Relaxed crystal structures

HfNb3C4 (R-3m), relaxed in r2SCAN:
{"group": "R-3m", "cell": {"a": 3.194, "c": 31.316}, "sites": [["Hf", "3a", 0, 0, 0], ["Nb", "3b", 0, 0, 0.5], ["Nb", "6c", 0, 0, 0.2485], ["C", "6c", 0, 0, 0.1256], ["C", "6c", 0, 0, 0.3767]]}
